Relaxed surfaces of Zr6Hg2C5 (R-3m)

Miller indices refer to the conventional cell with roughly a = 3.4 Å, c = 61.5 Å. A slab's termination, or an adsorbate's site, needn't be the most stable one. Unless it was free, the lattice is the bulk crystal's, which may come from another functional.

A (0001) slab (5 C, 2 Hg and 6 Zr atoms), relaxed in r2SCAN:
13
Lattice="3.3554 0 0 -1.6777 2.9058 0 0 0 33.0283" pbc="T T F"
Hg 0 0 7.567
Zr 1.678 0.969 9.888
C 0 1.937 11.016
Zr 0 0 12.525
C 1.678 0.969 13.788
Zr 0 1.937 15.181
C 0 0 16.514
Zr 1.678 0.969 17.847
C 0 1.937 19.24
Zr 0 0 20.503
C 1.678 0.969 22.013
Zr 0 1.937 23.14
Hg 0 0 25.461

A (0 1 -1 11) slab (20 C, 8 Hg and 24 Zr atoms), relaxed in r2SCAN with the first 18 atoms held:
52
Lattice="3.3554 0 0 1.6777 23.0546 0 0 0 25.1946" pbc="T T F"
C 1.678 12.937 10.85
Zr 3.355 11.254 11.065
C 1.678 9.625 11.309
Zr 3.355 7.997 11.552
C 1.678 6.313 11.767
Zr 3.355 4.746 12.043
C 1.678 2.962 12.205
Hg 3.355 22 12.297
Zr 3.355 1.51 12.541
Zr 1.678 16.398 12.654
Hg 3.355 18.962 12.898
C 3.355 14.946 12.989
Zr 1.678 13.161 13.152
C 3.355 11.594 13.427
Zr 1.678 9.911 13.642
C 3.355 8.282 13.886
Zr 1.678 6.654 14.129
C 3.355 4.97 14.344
Zr 1.678 18.964 7.612
C 3.355 17.595 7.812
Hg 3.355 21.51 7.76
Zr 1.678 15.791 8.17
C 3.355 14.251 8.279
Zr 1.678 12.585 8.622
C 3.355 10.942 8.76
Zr 1.678 9.328 9.068
C 3.355 7.642 9.231
Zr 1.678 6.101 9.532
Hg 3.355 0.335 9.614
C 3.355 4.328 9.676
Zr 1.678 2.917 9.938
Zr 3.355 17.738 10.113
C 1.678 16.232 10.404
Hg 1.678 20.303 10.367
Zr 3.355 14.521 10.641
Zr 1.678 3.386 14.553
C 3.355 1.676 14.79
Hg 1.678 20.659 14.827
Zr 1.678 0.169 15.081
Zr 3.355 14.99 15.257
C 1.678 13.58 15.519
Hg 1.678 17.573 15.581
Zr 3.355 11.806 15.662
C 1.678 10.266 15.963
Zr 3.355 8.579 16.127
C 1.678 6.965 16.434
Zr 3.355 5.323 16.572
C 1.678 3.656 16.916
Zr 3.355 2.117 17.025
C 1.678 0.313 17.383
Hg 3.355 19.452 17.435
Zr 1.678 21.998 17.583

A (01-18) slab (20 C, 8 Hg and 24 Zr atoms), relaxed in r2SCAN with the first 22 atoms held:
52
Lattice="3.3554 0 0 0 21.8641 0 0 0 27.5712" pbc="T T F"
C 0 16.86 11.551
Hg 1.678 4.166 11.92
Zr 0 6.741 11.86
Zr 1.678 15.213 11.963
C 0 13.625 12.397
Zr 1.678 12.037 12.831
Hg 1.678 1.22 12.875
Zr 0 20.509 12.934
C 0 10.39 13.243
C 1.678 19.107 13.439
Zr 1.678 8.867 13.701
Zr 0 17.354 13.81
C 0 7.114 14.073
C 1.678 15.83 14.269
Hg 0 3.136 14.637
Zr 1.678 5.711 14.577
Zr 0 14.184 14.68
C 1.678 12.595 15.114
Zr 0 11.007 15.548
Hg 0 0.19 15.592
Zr 1.678 19.479 15.652
C 1.678 9.36 15.96
Zr 0 0.512 7.69
C 1.678 21.072 7.923
Zr 0 19.346 8.554
C 1.678 17.835 8.842
Zr 0 16.228 9.38
C 1.678 14.617 9.715
Hg 0 2.311 10.166
Zr 0 13.049 10.211
Zr 1.678 21.55 10.237
C 1.678 11.391 10.571
C 0 20.072 10.716
Zr 0 9.887 11.057
Zr 1.678 18.411 11.152
C 1.678 8.131 11.417
C 0 18.073 16.073
Zr 0 7.818 16.357
Zr 1.678 16.334 16.453
C 1.678 6.161 16.797
C 0 14.827 16.939
Hg 1.678 2.166 17.309
Zr 0 4.698 17.27
Zr 1.678 13.17 17.3
C 0 11.599 17.8
Zr 1.678 9.99 18.132
Hg 1.678 21.137 18.423
C 0 8.375 18.675
Zr 1.678 6.866 18.966
C 0 5.121 19.544
Zr 1.678 3.794 19.88
Hg 0 1.272 20.303

A (01-15) slab (20 C, 8 Hg and 24 Zr atoms), relaxed in r2SCAN with the first 28 atoms held:
52
Lattice="3.3554 0 0 1.6777 21.0107 0 0 0 29.8527" pbc="T T F"
C 3.355 14.563 11.942
C 1.678 20.09 12.256
Zr 1.678 13.112 12.593
Hg 1.678 5.422 12.763
Zr 3.355 18.511 12.877
Zr 3.355 2.877 13.155
C 3.355 11.422 13.189
C 1.678 16.992 13.513
C 1.678 1.551 13.837
Zr 1.678 10.096 13.87
Zr 3.355 15.473 14.148
Hg 3.355 7.551 14.262
Zr 1.678 20.872 14.432
C 1.678 13.893 14.769
C 3.355 19.42 15.083
Zr 3.355 12.442 15.421
Hg 3.355 4.753 15.59
Zr 1.678 17.841 15.705
Zr 1.678 2.207 15.983
C 1.678 10.752 16.016
C 3.355 16.322 16.34
C 3.355 0.881 16.664
Zr 3.355 9.426 16.698
Zr 1.678 14.803 16.976
Hg 1.678 6.881 17.09
Zr 3.355 20.202 17.259
C 3.355 13.224 17.597
C 1.678 18.751 17.911
Zr 3.355 3.983 7.621
C 1.678 2.753 8.096
Zr 3.355 1.138 8.958
C 3.355 20.704 9.446
Hg 3.355 6.075 9.729
Zr 1.678 19.182 10.186
Zr 1.678 3.561 10.337
C 3.355 17.642 10.72
C 3.355 2.157 10.996
Hg 1.678 8.205 11.32
Zr 1.678 16.149 11.411
Zr 1.678 0.565 11.66
Zr 1.678 11.738 18.193
Zr 3.355 17.165 18.442
Hg 1.678 4.099 18.533
C 3.355 10.146 18.856
C 1.678 15.672 19.132
Zr 1.678 8.742 19.516
Zr 3.355 14.132 19.667
Hg 3.355 6.228 20.123
C 1.678 12.61 20.407
Zr 3.355 11.165 20.894
C 1.678 9.55 21.757
Zr 3.355 8.32 22.232
